Relaxed crystal structures

TbHCl2 (P63/mmc), relaxed in rev-vdW-DF2:
{"group": "P6_3/mmc", "cell": {"a": 3.744, "c": 12.923}, "sites": [["Tb", "2b", 0, 0, 0.25], ["H", "2c", "1/3", "2/3", 0.25], ["Cl", "4f", "1/3", "2/3", 0.6141]]}

LaHBr2 (P63/mmc), relaxed in rev-vdW-DF2:
{"group": "P6_3/mmc", "cell": {"a": 4.092, "c": 13.933}, "sites": [["La", "2b", 0, 0, 0.25], ["H", "2c", "1/3", "2/3", 0.25], ["Br", "4f", "1/3", "2/3", 0.61]]}

LaF3 (P63/mmc), relaxed in rev-vdW-DF2:
{"group": "P6_3/mmc", "cell": {"a": 4.163, "c": 7.332}, "sites": [["La", "2c", "1/3", "2/3", 0.25], ["F", "2b", 0, 0, 0.25], ["F", "4f", "1/3", "2/3", 0.5795]]}

YCl2F (P63/mmc), relaxed in rev-vdW-DF2:
{"group": "P6_3/mmc", "cell": {"a": 3.906, "c": 12.869}, "sites": [["Y", "2b", 0, 0, 0.25], ["F", "2c", "1/3", "2/3", 0.25], ["Cl", "4f", "1/3", "2/3", 0.6136]]}

AcCl2F (P63/mmc), relaxed in rev-vdW-DF2:
{"group": "P6_3/mmc", "cell": {"a": 4.323, "c": 12.702}, "sites": [["Ac", "2b", 0, 0, 0.25], ["F", "2c", "1/3", "2/3", 0.25], ["Cl", "4f", "1/3", "2/3", 0.6084]]}

AcCl2F (P63/mmc), relaxed in rev-vdW-DF2:
{"group": "P6_3/mmc", "cell": {"a": 4.342, "c": 12.334}, "sites": [["Ac", "2c", "1/3", "2/3", 0.25], ["F", "2b", 0, 0, 0.25], ["Cl", "4f", "1/3", "2/3", 0.6058]]}

AcHCl2 (P63/mmc), relaxed in rev-vdW-DF2:
{"group": "P6_3/mmc", "cell": {"a": 4.232, "c": 12.599}, "sites": [["Ac", "2c", "1/3", "2/3", 0.25], ["H", "2b", 0, 0, 0.25], ["Cl", "4f", "1/3", "2/3", 0.6079]]}

YHF2 (P63/mmc), relaxed in rev-vdW-DF2:
{"group": "P6_3/mmc", "cell": {"a": 3.511, "c": 9.62}, "sites": [["Y", "2b", 0, 0, 0.25], ["H", "2c", "1/3", "2/3", 0.25], ["F", "4f", "1/3", "2/3", 0.6173]]}

NaHF2 (P63/mmc), relaxed in rev-vdW-DF2:
{"group": "P6_3/mmc", "cell": {"a": 3.858, "c": 8.88}, "sites": [["Na", "2b", 0, 0, 0.25], ["H", "2c", "1/3", "2/3", 0.25], ["F", "4f", "1/3", "2/3", 0.377]]}

AcCl2F (P63/mmc), relaxed in r2SCAN:
{"group": "P6_3/mmc", "cell": {"a": 4.343, "c": 12.927}, "sites": [["Ac", "2c", "1/3", "2/3", 0.25], ["F", "2b", 0, 0, 0.25], ["Cl", "4f", "1/3", "2/3", 0.6115]]}
